Relaxed structures: Fd-3m Bi2Ru2O7(110) on Fm-3m Cu(110)

1 cell of Bi2Ru2O7(110) on 8 of Cu(110), with [1-10] along [001]; the film is strained by −1.7% and −1.7% in the plane and +2.0% along its normal. The learned potential PET-MAD placed the film on the substrate, for up to three pairs of terminations. DFT then relaxed up to 6 Å on each side of the interface, with the rest of the substrate held and the rest of the film rigid, and the same atoms of each slab alone.

The interface (16 Bi, 80 Cu, 56 O and 16 Ru atoms), relaxed in r2SCAN+rVV10:
168
Lattice="0 7.1388 0 -10.0957 0 0 0 0 40.32" pbc="T T F"
Cu -8.83 1.783 7.08
Cu -6.306 1.783 7.08
Cu -3.782 1.783 7.08
Cu -1.258 1.783 7.08
Cu -8.83 5.352 7.08
Cu -6.306 5.352 7.08
Cu -3.782 5.352 7.08
Cu -1.258 5.352 7.08
Cu -10.092 3.568 8.215
Cu -7.568 3.568 8.215
Cu -5.044 3.568 8.215
Cu -2.52 3.568 8.215
Cu -10.092 7.137 8.215
Cu -7.568 7.137 8.215
Cu -5.044 7.137 8.215
Cu -2.52 7.137 8.215
Cu -8.829 1.785 9.512
Cu -6.305 1.785 9.512
Cu -3.781 1.785 9.512
Cu -1.257 1.785 9.512
Cu -8.829 5.354 9.512
Cu -6.305 5.354 9.512
Cu -3.781 5.354 9.512
Cu -1.257 5.354 9.512
Cu -10.094 0 10.747
Cu -7.57 0 10.747
Cu -5.046 0 10.747
Cu -2.523 0 10.747
Cu -10.094 3.569 10.747
Cu -7.57 3.569 10.747
Cu -5.046 3.569 10.747
Cu -2.523 3.569 10.747
Cu -8.834 1.785 11.985
Cu -6.31 1.785 11.985
Cu -3.786 1.785 11.985
Cu -1.262 1.785 11.985
Cu -8.834 5.354 11.985
Cu -6.31 5.354 11.985
Cu -3.786 5.354 11.985
Cu -1.262 5.354 11.985
Cu -10.085 0 13.227
Cu -2.517 0 13.242
Cu -10.087 3.57 13.23
Cu -2.529 3.569 13.235
Cu -7.564 0 13.278
Cu -5.05 0 13.261
Cu -7.547 3.569 13.275
Cu -5.042 3.569 13.27
Cu -8.798 1.798 14.51
Cu -3.783 1.77 14.512
Cu -1.252 1.789 14.479
Cu -8.799 5.34 14.51
Cu -1.252 5.35 14.48
Cu -3.783 5.368 14.511
Cu -6.296 1.781 14.58
Cu -6.296 5.357 14.58
Cu -10.059 -0.001 15.67
Cu -10.062 3.569 15.723
Cu -2.518 3.57 15.717
Cu -2.505 -0.001 15.764
Cu -5.024 3.57 15.798
Cu -5.053 7.138 15.816
Cu -7.508 3.569 15.863
Cu -7.538 7.138 15.857
Cu -8.741 1.805 17.003
Cu -3.787 1.768 17.017
Cu -1.218 1.78 16.964
Cu -8.74 5.331 17.006
Cu -3.788 5.37 17.019
Cu -1.217 5.358 16.967
Cu -6.284 1.81 17.204
Cu -6.285 5.327 17.209
Cu -10.002 0 17.998
Cu -9.993 3.568 18.115
Cu -2.497 3.568 18.077
Cu -2.544 0.001 18.203
Cu -4.972 0.001 18.314
Cu -4.982 3.567 18.251
Cu -7.52 0.004 18.371
Cu -7.574 3.561 18.597
O -9.497 0.011 19.861
O -2.214 3.579 19.942
Ru -5.899 1.783 20.049
O -9.08 3.565 19.973
Ru -5.897 5.351 20.053
O -2.383 7.136 20.117
O -5.062 3.564 20.154
Bi -0.814 5.371 20.243
O -6.755 7.137 20.155
Bi -0.815 1.773 20.253
O -4.612 1.477 21.537
O -4.582 5.663 21.492
O -7.127 2.066 21.575
O -7.139 5.061 21.552
Bi -3.401 3.589 21.784
Bi -8.374 7.12 21.811
Ru -8.33 3.566 21.877
Ru -3.365 7.137 21.872
O -9.672 2.129 22.229
O -9.671 4.998 22.239
O -2.07 1.448 22.254
O -2.064 5.687 22.259
O -4.148 0.001 23.731
Ru -0.819 1.787 23.75
O -7.614 3.57 23.738
O -4.559 3.571 23.696
O -7.193 7.135 23.674
Bi -5.841 1.762 23.76
O -1.613 3.566 23.794
Ru -0.816 5.346 23.761
O -0.023 7.137 23.789
Bi -5.876 5.345 23.881
O -2.07 1.445 25.223
O -9.651 2.114 25.219
O -2.069 5.667 25.245
O -9.656 5.034 25.251
Bi -8.485 0.085 25.501
Bi -3.248 3.509 25.505
Ru -8.384 3.563 25.579
Ru -3.338 7.138 25.582
O -4.593 1.455 25.924
O -7.124 2.118 25.93
O -7.082 4.985 25.906
O -4.635 5.701 25.903
O -9.595 0.003 27.417
O -2.557 0.022 27.433
Ru -5.86 1.782 27.42
O -9.156 3.555 27.433
O -2.124 3.569 27.413
Bi -0.785 5.338 27.382
Ru -5.866 5.355 27.424
O -5.067 3.575 27.454
O -6.629 7.136 27.468
Bi -0.83 1.767 27.58
O -4.571 1.45 28.821
O -7.143 2.112 28.832
O -7.162 5.032 28.829
O -4.561 5.674 28.829
Ru -3.36 0.005 29.221
Ru -8.356 3.563 29.222
Bi -3.465 3.649 29.244
Bi -8.252 7.084 29.253
O -2.051 1.438 29.546
O -9.654 2.113 29.537
O -9.652 5.052 29.543
O -2.075 5.646 29.532
Ru -0.804 1.782 31.008
O -10.004 0.001 31.102
O -4.184 0.023 31.055
O -7.528 3.548 31.057
O -1.7 3.564 31.111
Ru -0.809 5.353 31.06
O -7.32 7.125 31.436
Bi -5.859 1.79 31.486
O -4.395 3.585 31.45
Bi -5.856 5.355 31.563
O -2.074 5.844 32.347
O -2.077 1.439 32.418
O -9.617 2.137 32.393
O -9.633 4.902 32.383
Ru -8.354 3.592 32.774
Ru -3.357 7.112 32.775
Bi -8.732 0.2 32.974
Bi -2.975 3.348 32.982
O -4.42 1.548 33.218
O -7.269 2.021 33.212
O -7.149 4.939 33.268
O -4.58 5.789 33.276

The strained slab of Fd-3m Bi2Ru2O7(110) alone (16 Bi, 56 O and 16 Ru atoms), relaxed in r2SCAN+rVV10:
88
Lattice="0 7.1388 0 -10.0957 0 0 0 0 26.88" pbc="T T F"
O -9.519 0.01 6.819
O -2.131 3.588 6.821
O -6.355 0.002 6.917
O -5.309 3.571 6.904
O -9.207 3.568 7.025
O -2.45 7.133 7.021
Ru -5.83 1.788 7.1
Bi -0.773 1.795 7.089
Ru -5.826 5.356 7.105
Bi -0.783 5.365 7.102
O -4.557 1.481 8.472
O -7.107 2.09 8.467
O -7.117 5.053 8.456
O -4.537 5.657 8.457
Ru -3.279 0.001 8.74
Ru -8.374 3.571 8.744
Bi -3.241 3.583 8.685
Bi -8.404 7.135 8.677
O -2.015 1.511 9.084
O -9.646 2.059 9.082
O -9.642 5.08 9.094
O -2.013 5.635 9.1
O -10.04 0.005 10.62
O -7.138 0.001 10.601
O -4.068 0.016 10.614
Ru -0.783 1.787 10.643
O -7.604 3.575 10.614
O -4.517 3.57 10.601
O -1.609 3.573 10.608
Bi -5.803 1.767 10.706
Ru -0.778 5.358 10.657
Bi -5.843 5.343 10.778
O -2.035 1.45 12.104
O -9.616 2.119 12.1
O -9.621 5.038 12.132
O -2.034 5.671 12.126
Bi -8.45 0.09 12.382
Bi -3.213 3.513 12.386
Ru -3.303 0.004 12.463
Ru -8.349 3.568 12.46
O -4.558 1.46 12.804
O -7.089 2.123 12.81
O -7.047 4.989 12.787
O -4.6 5.705 12.784
O -9.56 0.008 14.297
O -6.594 0.002 14.348
O -2.522 0.026 14.314
Ru -5.825 1.787 14.301
O -9.121 3.56 14.314
O -5.032 3.579 14.334
O -2.089 3.574 14.294
Bi -0.75 5.343 14.262
Ru -5.831 5.36 14.304
Bi -0.795 1.772 14.46
O -4.536 1.455 15.701
O -7.108 2.117 15.712
O -7.127 5.037 15.709
O -4.526 5.678 15.709
Ru -3.325 0.01 16.102
Ru -8.321 3.567 16.102
Bi -3.43 3.654 16.124
Bi -8.217 7.089 16.133
O -2.016 1.443 16.427
O -9.619 2.118 16.418
O -9.617 5.057 16.423
O -2.041 5.65 16.413
O -4.149 0.028 17.936
Ru -0.769 1.787 17.888
O -7.493 3.553 17.937
Ru -0.774 5.358 17.941
O -9.969 0.006 17.982
O -1.665 3.568 17.992
O -4.36 3.59 18.331
O -7.285 7.13 18.316
Bi -5.824 1.795 18.367
Bi -5.821 5.36 18.444
O -2.039 5.848 19.227
O -2.042 1.444 19.299
O -9.582 2.142 19.274
O -9.598 4.906 19.263
Ru -8.319 3.597 19.654
Ru -3.322 7.116 19.656
Bi -8.697 0.204 19.855
Bi -2.94 3.352 19.862
O -4.385 1.553 20.098
O -7.234 2.026 20.092
O -7.114 4.944 20.149
O -4.545 5.794 20.157

The interface (16 Bi, 80 Cu, 56 O and 16 Ru atoms), relaxed in r2SCAN+rVV10:
168
Lattice="0 7.1388 0 -10.0957 0 0 0 0 40.32" pbc="T T F"
Cu -8.83 1.783 7.025
Cu -6.306 1.783 7.025
Cu -3.782 1.783 7.025
Cu -1.258 1.783 7.025
Cu -8.83 5.352 7.025
Cu -6.306 5.352 7.025
Cu -3.782 5.352 7.025
Cu -1.258 5.352 7.025
Cu -10.092 3.568 8.16
Cu -7.568 3.568 8.16
Cu -5.044 3.568 8.16
Cu -2.52 3.568 8.16
Cu -10.092 7.137 8.16
Cu -7.568 7.137 8.16
Cu -5.044 7.137 8.16
Cu -2.52 7.137 8.16
Cu -8.829 1.785 9.458
Cu -6.305 1.785 9.458
Cu -3.781 1.785 9.458
Cu -1.257 1.785 9.458
Cu -8.829 5.354 9.458
Cu -6.305 5.354 9.458
Cu -3.781 5.354 9.458
Cu -1.257 5.354 9.458
Cu -10.094 0 10.693
Cu -7.57 0 10.693
Cu -5.046 0 10.693
Cu -2.523 0 10.693
Cu -10.094 3.569 10.693
Cu -7.57 3.569 10.693
Cu -5.046 3.569 10.693
Cu -2.523 3.569 10.693
Cu -8.834 1.785 11.931
Cu -6.31 1.785 11.931
Cu -3.786 1.785 11.931
Cu -1.262 1.785 11.931
Cu -8.834 5.354 11.931
Cu -6.31 5.354 11.931
Cu -3.786 5.354 11.931
Cu -1.262 5.354 11.931
Cu -7.578 0.006 13.219
Cu -5.059 0.007 13.191
Cu 0 0.003 13.22
Cu -7.578 3.572 13.221
Cu -5.059 3.568 13.19
Cu -2.519 3.577 13.19
Cu 0 3.575 13.22
Cu -2.519 7.137 13.191
Cu -3.787 1.79 14.421
Cu -3.796 5.36 14.421
Cu -8.835 1.793 14.487
Cu -6.323 1.791 14.48
Cu -1.253 1.79 14.455
Cu -8.844 5.362 14.486
Cu -6.331 5.36 14.455
Cu -1.26 5.361 14.48
Cu -2.523 0.018 15.688
Cu -5.064 3.588 15.687
Cu -2.525 3.569 15.685
Cu -5.063 7.138 15.687
Cu -7.581 -0.001 15.781
Cu -0.007 0.024 15.786
Cu -7.582 3.593 15.787
Cu -0.007 3.568 15.782
Cu -3.853 1.796 16.894
Cu -3.739 5.367 16.894
Cu -8.753 1.798 17.002
Cu -6.335 1.799 17.033
Cu -1.26 1.8 16.957
Cu -8.936 5.367 16.999
Cu -6.332 5.37 16.957
Cu -1.258 5.37 17.034
Cu -2.56 0.089 18.089
Cu -2.561 3.509 18.082
Cu -5.034 3.656 18.086
Cu -5.033 7.077 18.086
Cu -10.038 0.257 18.312
Cu -10.031 3.36 18.296
Cu -7.653 3.828 18.31
Cu -7.662 6.927 18.297
O -2.549 0.29 19.958
O -2.515 3.417 19.961
O -5.05 3.863 19.952
O -5.087 6.989 19.965
Bi -6.6 1.808 20.068
Ru -1.318 1.832 20.097
Ru -6.281 5.404 20.098
Bi -1.004 5.38 20.07
O -10.083 0.423 20.369
O -10.072 3.259 20.356
O -7.607 3.976 20.365
O -7.627 6.816 20.36
O -5.191 1.854 21.717
O -2.415 5.42 21.719
Bi -3.795 0.064 21.799
Bi -3.804 3.632 21.783
Ru -8.857 0.046 21.883
O -8.001 1.824 21.876
O -2.074 1.831 21.945
Ru -8.842 3.616 21.886
O -9.69 5.401 21.87
O -5.525 5.411 21.946
O 0.001 0.36 23.404
O -0.017 3.302 23.354
O -7.568 3.914 23.362
O -7.614 6.863 23.402
Ru -1.268 1.839 23.743
Bi -6.313 1.886 23.701
Ru -6.328 5.4 23.743
Bi -1.296 5.381 23.713
O -2.515 0.395 24.166
O -2.502 3.28 24.175
O -5.091 3.946 24.162
O -5.092 6.827 24.186
Bi -8.822 0.035 25.528
Ru -3.807 0.053 25.57
O -7.536 1.839 25.563
O -4.57 1.833 25.614
O -0.498 1.858 25.58
Ru -3.801 3.618 25.567
O -7.097 5.391 25.579
O -3.008 5.41 25.6
O -0.065 5.405 25.56
Bi -8.867 3.603 25.726
O -2.544 0.38 27.067
O -2.55 3.3 27.098
O -5.058 3.933 27.092
O -5.059 6.85 27.07
Bi -1.378 5.491 27.348
Bi -6.237 1.775 27.352
Ru -1.277 1.83 27.427
Ru -6.327 5.404 27.43
O -0.017 0.385 27.777
O -10.071 3.251 27.753
O -7.624 3.967 27.751
O -7.582 6.861 27.771
Ru -8.848 0.052 29.235
Bi -3.691 3.494 29.173
Ru -8.853 3.617 29.246
O -8.089 1.838 29.327
O -5.13 1.784 29.266
O -2.007 1.88 29.282
O -9.599 5.402 29.32
O -2.502 5.357 29.25
O -5.598 5.454 29.294
Bi -3.937 7.059 29.311
O -10.078 0.345 30.806
O -10.077 3.318 30.826
O -7.645 3.918 30.831
O -7.631 6.895 30.822
Bi -6.519 1.859 31.113
Bi -1.095 5.407 31.092
Ru -1.269 1.827 31.19
Ru -6.359 5.394 31.215
O -2.534 3.319 31.446
O -2.529 0.334 31.461
O -5.11 3.918 31.484
O -5.07 6.885 31.468
Ru -3.804 3.633 32.84
Bi -8.849 0.037 32.857
Ru -3.792 0.062 32.868
O -0.424 1.828 32.892
Bi -8.883 3.602 32.875
O -7.212 5.404 32.908
O -0.165 5.401 33.041
O -7.481 1.828 33.053
O -4.06 1.85 33.327
O -3.527 5.411 33.325

The strained slab of Fd-3m Bi2Ru2O7(110) alone (16 Bi, 56 O and 16 Ru atoms), relaxed in r2SCAN+rVV10:
88
Lattice="0 7.1388 0 -10.0957 0 0 0 0 26.88" pbc="T T F"
O -2.659 0.65 6.678
O -2.35 3.468 6.747
O -4.958 4.213 6.667
O -5.261 7.039 6.747
Bi -6.683 1.631 6.905
Bi -0.928 5.201 6.905
Ru -6.29 5.425 7.146
Ru -1.318 1.863 7.154
O -10.043 3.342 7.364
O -7.647 6.907 7.4
O -0.045 0.662 7.637
O -7.575 4.225 7.624
O -5.263 2.023 8.441
Bi -3.803 3.766 8.446
O -2.355 5.585 8.443
Bi -3.81 0.197 8.452
O -7.923 1.866 8.819
O -9.789 5.438 8.814
Ru -8.895 0.099 8.875
O -2.143 1.898 8.876
Ru -8.822 3.669 8.881
O -5.475 5.47 8.871
O -0.002 3.264 10.27
O -7.649 6.841 10.338
O -0.04 0.356 10.413
O -7.558 3.917 10.39
Bi -6.276 1.98 10.584
Bi -1.351 5.498 10.598
Ru -1.299 1.875 10.697
Ru -6.311 5.434 10.694
O -2.523 0.386 11.052
O -2.533 3.257 11.136
O -5.086 3.953 11.052
O -5.077 6.803 11.15
Bi -8.827 0.065 12.443
Ru -3.812 0.082 12.485
O -7.541 1.868 12.478
O -4.575 1.862 12.529
O -0.503 1.887 12.494
Ru -3.806 3.648 12.482
O -7.102 5.42 12.494
O -3.013 5.44 12.515
O -0.07 5.434 12.475
Bi -8.872 3.632 12.641
O -2.549 0.41 13.981
O -2.554 3.329 14.013
O -5.063 3.963 14.007
O -5.063 6.88 13.985
Bi -6.242 1.804 14.267
Ru -1.282 1.859 14.342
Ru -6.332 5.434 14.344
Bi -1.383 5.52 14.263
O -0.022 0.414 14.692
O -10.075 3.281 14.668
O -7.629 3.996 14.665
O -7.587 6.89 14.686
Ru -8.853 0.081 16.149
Bi -3.696 3.524 16.088
O -5.135 1.813 16.181
O -8.094 1.868 16.242
O -2.012 1.909 16.196
Ru -8.858 3.646 16.161
O -9.604 5.431 16.235
O -2.506 5.387 16.165
O -5.603 5.483 16.209
Bi -3.942 7.088 16.226
O -10.082 0.374 17.721
O -10.082 3.348 17.741
O -7.65 3.948 17.746
O -7.636 6.924 17.737
Bi -6.524 1.888 18.028
Bi -1.1 5.437 18.006
Ru -1.274 1.856 18.104
Ru -6.364 5.424 18.13
O -2.534 0.364 18.375
O -2.539 3.349 18.361
O -5.115 3.947 18.399
O -5.074 6.914 18.383
Bi -8.853 0.066 19.772
Ru -3.797 0.091 19.783
O -0.428 1.857 19.807
Bi -8.888 3.631 19.79
Ru -3.809 3.663 19.755
O -7.217 5.433 19.823
O -7.486 1.857 19.968
O -0.17 5.431 19.955
O -4.065 1.879 20.242
O -3.532 5.44 20.239

The interface (16 Bi, 80 Cu, 56 O and 16 Ru atoms), relaxed in r2SCAN+rVV10:
168
Lattice="0 7.1388 0 -10.0957 0 0 0 0 40.96" pbc="T T F"
Cu -8.83 1.783 6.625
Cu -6.306 1.783 6.625
Cu -3.782 1.783 6.625
Cu -1.258 1.783 6.625
Cu -8.83 5.352 6.625
Cu -6.306 5.352 6.625
Cu -3.782 5.352 6.625
Cu -1.258 5.352 6.625
Cu -10.092 3.568 7.76
Cu -7.568 3.568 7.76
Cu -5.044 3.568 7.76
Cu -2.52 3.568 7.76
Cu -10.092 7.137 7.76
Cu -7.568 7.137 7.76
Cu -5.044 7.137 7.76
Cu -2.52 7.137 7.76
Cu -8.829 1.785 9.057
Cu -6.305 1.785 9.057
Cu -3.781 1.785 9.057
Cu -1.257 1.785 9.057
Cu -8.829 5.354 9.057
Cu -6.305 5.354 9.057
Cu -3.781 5.354 9.057
Cu -1.257 5.354 9.057
Cu -10.094 0 10.292
Cu -7.57 0 10.292
Cu -5.046 0 10.292
Cu -2.523 0 10.292
Cu -10.094 3.569 10.292
Cu -7.57 3.569 10.292
Cu -5.046 3.569 10.292
Cu -2.523 3.569 10.292
Cu -8.834 1.785 11.53
Cu -6.31 1.785 11.53
Cu -3.786 1.785 11.53
Cu -1.262 1.785 11.53
Cu -8.834 5.354 11.53
Cu -6.31 5.354 11.53
Cu -3.786 5.354 11.53
Cu -1.262 5.354 11.53
Cu -7.592 0.003 12.804
Cu -7.592 3.567 12.805
Cu -5.048 3.572 12.763
Cu -2.514 3.571 12.816
Cu -0.008 3.577 12.816
Cu -5.047 7.136 12.762
Cu -2.515 7.137 12.817
Cu -0.008 7.131 12.815
Cu -6.331 1.785 14.02
Cu -3.777 1.786 14.038
Cu -6.338 5.354 14.025
Cu -3.772 5.353 14.036
Cu -8.86 1.784 14.093
Cu -1.264 1.784 14.074
Cu -8.847 5.355 14.097
Cu -1.27 5.355 14.12
Cu -5.056 3.581 15.218
Cu -5.054 7.128 15.216
Cu -7.61 3.582 15.351
Cu -2.522 3.577 15.399
Cu -0.011 3.608 15.363
Cu -7.609 7.127 15.352
Cu -2.524 7.132 15.399
Cu -0.011 7.101 15.364
Cu -6.365 1.786 16.446
Cu -3.836 1.787 16.52
Cu -1.21 1.786 16.542
Cu -6.37 5.354 16.511
Cu -3.797 5.352 16.541
Cu -8.846 1.784 16.618
Cu -8.842 5.355 16.699
Cu -1.321 5.355 16.757
Cu -5.124 0.011 17.578
Cu -5.127 3.559 17.586
Cu 0.001 0.02 17.827
Cu -0.002 3.551 17.825
Cu -7.595 0.063 17.898
Cu -2.494 0.289 17.935
Cu -2.496 3.28 17.939
Cu -7.601 3.507 17.896
O -6.125 0.337 19.208
O -6.145 3.224 19.214
Ru -4.585 1.783 19.411
Bi -3.993 5.355 19.435
O -3.16 0.372 19.797
O -3.161 3.2 19.803
O -8.216 1.781 20.99
O -5.455 5.343 20.974
O -2.522 5.36 21.128
Bi -6.931 0.01 21.313
Ru -1.879 0.058 21.306
O -5.192 1.791 21.29
O -1.103 1.784 21.324
Ru -1.876 3.517 21.305
Bi -6.924 3.552 21.304
O -8.508 5.359 21.27
O -3.063 3.262 22.746
O -0.508 3.887 22.656
O -0.54 6.836 22.718
O -3.044 0.316 22.771
Bi -9.458 1.801 22.857
Ru -9.343 5.352 23.04
Ru -4.31 1.787 23.072
Bi -4.447 5.344 23.1
O -5.596 0.303 23.426
O -5.589 3.272 23.437
O -8.15 3.912 23.517
O -8.15 6.816 23.486
Ru -6.874 0.016 24.915
O -7.64 1.784 24.941
O -3.545 1.793 24.921
O -0.467 1.786 24.858
Ru -6.865 3.55 24.916
O -6.005 5.355 24.9
O -3.138 5.355 24.854
O -0.099 5.364 24.905
Bi -1.742 7.113 24.926
Bi -1.792 3.558 25.044
O -5.586 0.333 26.395
O -5.591 3.252 26.427
O -8.1 3.885 26.421
O -8.101 6.803 26.399
Bi -9.279 1.727 26.681
Bi -4.42 5.443 26.677
Ru -4.319 1.782 26.755
Ru -9.369 5.357 26.758
O -3.059 0.337 27.106
O -3.017 3.204 27.082
O -0.57 3.919 27.079
O -0.528 6.813 27.099
Bi -6.852 3.622 28.5
O -8.175 1.802 28.647
O -5.097 1.769 28.616
O -1.011 1.788 28.619
Ru -1.824 3.598 28.588
O -8.561 5.323 28.573
O -2.466 5.355 28.562
Ru -1.812 7.11 28.582
Bi -6.722 0.076 28.676
O -5.459 5.364 28.684
O -3.029 0.33 30.09
O -3.068 3.233 30.057
O -0.531 3.884 30.071
O -0.533 6.828 30.082
Bi -9.589 1.821 30.329
Ru -9.335 5.347 30.417
Ru -4.243 1.781 30.51
O -8.092 3.857 30.735
Bi -4.372 5.273 30.702
O -8.08 6.843 30.725
O -5.558 0.326 30.789
O -5.523 3.229 30.928
O -6.14 5.36 32.146
Ru -6.962 3.613 32.249
O -0.144 5.346 32.169
Ru -6.92 7.102 32.185
Bi -1.853 0.009 32.267
O -3.424 1.757 32.277
Bi -1.82 3.597 32.408
O -7.453 1.766 32.628
O -0.24 1.814 32.551
O -3.123 5.38 32.57
O -8.213 4.062 33.591
O -8.182 6.742 33.666
Ru -9.564 5.272 33.962
Bi -9.166 1.439 34.228
O -0.8 4.005 34.344
O -0.536 6.871 34.315

The strained slab of Fd-3m Bi2Ru2O7(110) alone (16 Bi, 56 O and 16 Ru atoms), relaxed in r2SCAN+rVV10:
88
Lattice="0 7.1388 0 -10.0957 0 0 0 0 28.8" pbc="T T F"
O -5.931 0.497 6.896
O -5.707 3.366 6.986
Bi -4.23 5.053 6.987
Ru -4.564 1.693 7.257
O -3.188 3.215 7.446
O -3.148 0.541 7.52
O -8.228 1.868 8.611
O -5.469 5.467 8.636
O -2.712 5.35 8.722
Bi -6.96 0.065 8.874
Ru -1.983 0.054 8.937
Bi -6.912 3.588 8.91
O -8.563 5.386 8.919
O -5.252 1.789 9.023
O -1.176 1.792 9.014
Ru -1.965 3.529 8.981
O -0.557 3.908 10.291
O -0.601 6.817 10.344
O -3.116 0.31 10.43
O -3.114 3.261 10.414
Bi -9.508 1.825 10.476
Ru -9.371 5.364 10.668
Bi -4.476 5.391 10.731
Ru -4.359 1.794 10.785
O -5.657 0.3 11.074
O -5.649 3.288 11.086
O -8.193 6.814 11.139
O -8.196 3.936 11.173
O -0.491 1.802 12.492
O -3.17 5.37 12.514
Ru -6.923 0.026 12.563
O -7.675 1.798 12.589
O -3.597 1.812 12.599
Ru -6.912 3.569 12.566
O -6.055 5.371 12.57
O -0.16 5.371 12.561
Bi -1.754 7.107 12.569
Bi -1.83 3.571 12.709
O -5.631 0.345 14.049
O -5.636 3.265 14.081
O -8.145 3.898 14.075
O -8.146 6.815 14.053
Bi -9.324 1.74 14.335
Bi -4.465 5.455 14.331
Ru -4.364 1.794 14.409
Ru -9.414 5.369 14.412
O -3.062 3.216 14.736
O -0.615 3.932 14.733
O -3.104 0.349 14.759
O -0.573 6.825 14.753
Bi -6.897 3.635 16.154
Ru -1.869 3.61 16.242
O -8.606 5.335 16.227
O -2.511 5.367 16.215
Ru -1.857 7.122 16.236
Bi -6.767 0.088 16.33
O -8.22 1.815 16.3
O -5.142 1.781 16.27
O -1.056 1.8 16.272
O -5.504 5.377 16.338
O -3.074 0.343 17.744
O -3.113 3.245 17.711
O -0.576 3.897 17.725
O -0.578 6.841 17.735
Bi -9.634 1.833 17.983
Ru -9.38 5.36 18.071
Ru -4.288 1.793 18.163
O -5.603 0.339 18.443
O -8.137 3.869 18.389
Bi -4.417 5.286 18.356
O -8.125 6.856 18.379
O -5.568 3.242 18.582
O -6.185 5.372 19.799
O -0.189 5.359 19.822
Ru -6.965 7.115 19.839
Bi -1.898 0.021 19.921
O -3.469 1.769 19.931
Ru -7.007 3.626 19.903
Bi -1.865 3.609 20.062
O -0.285 1.826 20.205
O -3.168 5.393 20.224
O -7.498 1.778 20.282
O -8.258 4.074 21.244
O -8.227 6.755 21.32
Ru -9.609 5.284 21.616
Bi -9.211 1.452 21.882
O -0.845 4.017 21.997
O -0.581 6.883 21.969
